Relaxed structures: P-3m1 SnSe2(0001) on C2/m As2Te3(100)

6 cells of SnSe2(0001) on 2 of As2Te3(100), with [11-20] along [010]; the film is strained by +4.9% and +0.6% in the plane and −2.4% along its normal. The learned potential PET-MAD placed the film on the substrate, for up to three pairs of terminations. DFT then relaxed up to 6 Å on each side of the interface, with the rest of the substrate held and the rest of the film rigid, and the same atoms of each slab alone.

The interface (32 As, 48 Se, 24 Sn and 48 Te atoms), relaxed in r2SCAN+rVV10:
152
Lattice="4.0217 0 0 0 20.045 0 0 0 67.2" pbc="T T F"
Te 2.009 5.13 7.476
Te 2.009 15.152 7.476
As 4.021 6.503 8.676
As 4.021 16.526 8.676
Te 4.013 1.828 8.89
Te 4.013 11.85 8.89
As 2.002 3.485 10.016
As 2.002 13.507 10.016
Te 2.004 8.779 10.323
Te 2.004 18.802 10.323
Te 4.019 5.363 11.04
Te 4.019 15.385 11.04
As 4.012 0.605 11.351
As 4.012 10.628 11.351
Te 2.004 2.265 12.471
Te 2.004 12.288 12.471
As 2.011 7.554 12.646
As 2.011 17.576 12.646
Te 0 8.959 13.853
Te 0 18.982 13.853
Te 0 4.615 14.845
Te 0 14.637 14.845
As 2.011 6.02 16.052
As 2.011 16.042 16.052
Te 2.011 1.298 16.228
Te 2.011 11.32 16.228
As 0 2.949 17.337
As 0 12.971 17.337
Te 0 8.182 17.607
Te 0 18.204 17.607
Te 2.011 4.8 18.394
Te 2.011 14.823 18.394
As 2.011 0.011 18.664
As 2.011 10.034 18.664
Te 0 1.662 19.773
Te 0 11.685 19.773
As 0 6.962 19.949
As 0 16.985 19.949
Te 2.011 8.367 21.156
Te 2.011 18.39 21.156
Te 2.011 4.023 22.148
Te 2.011 14.046 22.148
As 0 5.428 23.355
As 0 15.45 23.355
Te 0 0.706 23.531
Te 0 10.728 23.531
As 2.011 2.357 24.64
As 2.011 12.379 24.64
Te 2.011 7.59 24.91
Te 2.011 17.612 24.91
Te 0 4.208 25.697
Te 0 14.231 25.697
As 0 9.442 25.967
As 0 19.464 25.967
Te 2.011 1.07 27.076
Te 2.011 11.093 27.076
As 2.011 6.37 27.252
As 2.011 16.393 27.252
Te 0 7.775 28.459
Te 0 17.798 28.459
Te 0 3.431 29.45
Te 0 13.454 29.45
As 2.012 4.835 30.661
As 2.011 14.819 30.705
Te 2.016 0.128 30.797
Te 2.015 10.138 30.839
As 0.004 1.764 31.921
As 0.003 11.762 31.987
Te 0.003 7 32.148
Te 0.01 17.071 32.297
Te 2.013 3.579 32.976
Te 2.015 13.605 33.034
As 2.015 8.823 33.264
As 2.018 18.961 33.278
Te 0.007 0.548 34.412
As 0.003 5.719 34.439
Te 0.003 10.456 34.408
As 0.012 15.995 34.681
Te 2.012 7.093 35.658
Te 2.024 17.484 35.769
Se 2.061 1.992 38.437
Se 0.053 5.363 38.468
Se 2.067 15.266 38.511
Se 0.046 18.71 38.486
Se 2.075 8.775 38.633
Se 0.061 11.992 38.608
Sn 0.051 3.115 39.986
Sn 0.054 16.45 40.034
Sn 2.06 19.828 40.026
Sn 2.067 6.458 40.054
Sn 2.071 13.122 40.143
Sn 0.061 9.816 40.21
Se 2.062 4.197 41.546
Se 0.051 0.895 41.551
Se 0.058 7.511 41.636
Se 2.063 17.583 41.55
Se 2.071 10.936 41.742
Se 0.059 14.286 41.651
Se 2.067 1.995 44.575
Se 0.056 5.336 44.575
Se 2.067 8.677 44.575
Se 0.056 12.018 44.575
Se 2.067 15.359 44.575
Se 0.056 18.699 44.575
Sn 0.053 3.115 46.118
Sn 2.064 6.455 46.118
Sn 0.053 9.796 46.118
Sn 2.064 13.137 46.118
Sn 0.053 16.478 46.118
Sn 2.064 19.819 46.118
Se 0.054 0.895 47.657
Se 2.065 4.236 47.657
Se 0.054 7.577 47.657
Se 2.065 10.918 47.657
Se 0.054 14.258 47.657
Se 2.065 17.599 47.657
Se 2.067 1.995 50.646
Se 0.056 5.336 50.646
Se 2.067 8.677 50.646
Se 0.056 12.018 50.646
Se 2.067 15.359 50.646
Se 0.056 18.699 50.646
Sn 0.053 3.115 52.19
Sn 2.064 6.455 52.19
Sn 0.053 9.796 52.19
Sn 2.064 13.137 52.19
Sn 0.053 16.478 52.19
Sn 2.064 19.819 52.19
Se 0.054 0.895 53.729
Se 2.065 4.236 53.729
Se 0.054 7.577 53.729
Se 2.065 10.918 53.729
Se 0.054 14.258 53.729
Se 2.065 17.599 53.729
Se 2.06 2.028 56.654
Se 0.049 5.369 56.654
Se 2.06 8.71 56.654
Se 0.049 12.051 56.654
Se 2.06 15.392 56.654
Se 0.049 18.733 56.654
Sn 0.053 3.146 58.195
Sn 2.064 6.487 58.195
Sn 0.053 9.828 58.195
Sn 2.064 13.168 58.195
Sn 0.053 16.509 58.195
Sn 2.064 19.85 58.195
Se 0.054 0.928 59.729
Se 2.065 4.269 59.729
Se 0.054 7.609 59.729
Se 2.065 10.95 59.729
Se 0.054 14.291 59.729
Se 2.065 17.632 59.729

The strained slab of P-3m1 SnSe2(0001) alone (48 Se and 24 Sn atoms), relaxed in r2SCAN+rVV10:
72
Lattice="4.0217 0 0 0 20.045 0 0 0 34.56" pbc="T T F"
Se 2.077 1.944 6.693
Se 0.067 5.285 6.693
Se 2.077 8.626 6.691
Se 0.066 11.968 6.693
Se 2.073 15.309 6.694
Se 0.065 18.648 6.692
Sn 0.067 3.066 8.224
Sn 2.078 6.408 8.224
Sn 0.068 9.749 8.225
Sn 2.078 13.09 8.225
Sn 0.064 16.43 8.224
Sn 2.076 19.77 8.224
Se 0.066 0.849 9.765
Se 2.077 4.19 9.766
Se 0.068 7.53 9.766
Se 2.079 10.871 9.766
Se 0.067 14.212 9.766
Se 2.075 17.552 9.765
Se 2.072 1.972 12.715
Se 0.061 5.313 12.715
Se 2.072 8.654 12.715
Se 0.061 11.995 12.715
Se 2.072 15.336 12.715
Se 0.061 18.677 12.715
Sn 0.059 3.092 14.258
Sn 2.07 6.433 14.258
Sn 0.059 9.774 14.258
Sn 2.07 13.114 14.258
Sn 0.059 16.455 14.258
Sn 2.07 19.796 14.258
Se 0.06 0.872 15.797
Se 2.071 4.213 15.797
Se 0.06 7.554 15.797
Se 2.071 10.895 15.797
Se 0.06 14.236 15.797
Se 2.071 17.576 15.797
Se 2.072 1.972 18.786
Se 0.061 5.313 18.786
Se 2.072 8.654 18.786
Se 0.061 11.995 18.786
Se 2.072 15.336 18.786
Se 0.061 18.677 18.786
Sn 0.059 3.092 20.329
Sn 2.07 6.433 20.329
Sn 0.059 9.774 20.329
Sn 2.07 13.114 20.329
Sn 0.059 16.455 20.329
Sn 2.07 19.796 20.329
Se 0.06 0.872 21.869
Se 2.071 4.213 21.869
Se 0.06 7.554 21.869
Se 2.071 10.895 21.869
Se 0.06 14.236 21.869
Se 2.071 17.576 21.869
Se 2.066 2.006 24.794
Se 0.055 5.346 24.794
Se 2.066 8.687 24.794
Se 0.055 12.028 24.794
Se 2.066 15.369 24.794
Se 0.055 18.71 24.794
Sn 0.059 3.123 26.334
Sn 2.07 6.464 26.334
Sn 0.059 9.805 26.334
Sn 2.07 13.146 26.334
Sn 0.059 16.487 26.334
Sn 2.07 19.827 26.334
Se 0.059 0.905 27.869
Se 2.07 4.246 27.869
Se 0.059 7.587 27.869
Se 2.07 10.928 27.869
Se 0.059 14.268 27.869
Se 2.07 17.609 27.869
